Relaxed crystal structures

InAsSe (P21/m), relaxed in r2SCAN+rVV10:
{"group": "P2_1/m", "cell": {"a": 7.35, "b": 3.966, "c": 11.236, "beta": 95.56}, "sites": [["In", "2e", 0.0489, 0.25, 0.2503], ["In", "2e", 0.5245, 0.75, 0.2546], ["As", "2e", 0.105, 0.25, 0.0238], ["As", "2e", 0.4037, 0.75, 0.0264], ["Se", "2e", 0.3822, 0.25, 0.3718], ["Se", "2e", 0.8754, 0.75, 0.3465]]}

InAsSe (P-1), relaxed in r2SCAN+rVV10:
{"group": "P-1", "cell": {"a": 7.144, "b": 4.132, "c": 11.175, "alpha": 89.49, "beta": 95.36, "gamma": 88.69}, "sites": [["In", "2i", 0.0549, 0.2452, 0.2502], ["In", "2i", 0.5228, 0.7632, 0.2549], ["As", "2i", 0.1218, 0.2011, 0.0233], ["As", "2i", 0.3854, 0.7976, 0.0263], ["Se", "2i", 0.3927, 0.2645, 0.3729], ["Se", "2i", 0.8831, 0.7472, 0.3425]]}

InAsSe (P-1), relaxed in r2SCAN+rVV10:
{"group": "P-1", "cell": {"a": 7.109, "b": 8.391, "c": 11.089, "alpha": 90.07, "beta": 95.27, "gamma": 91.15}, "sites": [["In", "2i", 0.0591, 0.1307, 0.2515], ["In", "2i", 0.0559, 0.6228, 0.2508], ["In", "2i", 0.5299, 0.368, 0.2512], ["In", "2i", 0.531, 0.8773, 0.2562], ["As", "2i", 0.1107, 0.1667, 0.0219], ["As", "2i", 0.1089, 0.6159, 0.0203], ["As", "2i", 0.3989, 0.8854, 0.0261], ["As", "2i", 0.3973, 0.3332, 0.0216], ["Se", "2i", 0.398, 0.1225, 0.3752], ["Se", "2i", 0.4025, 0.6193, 0.3659], ["Se", "2i", 0.8866, 0.3745, 0.3482], ["Se", "2i", 0.894, 0.876, 0.3426]]}
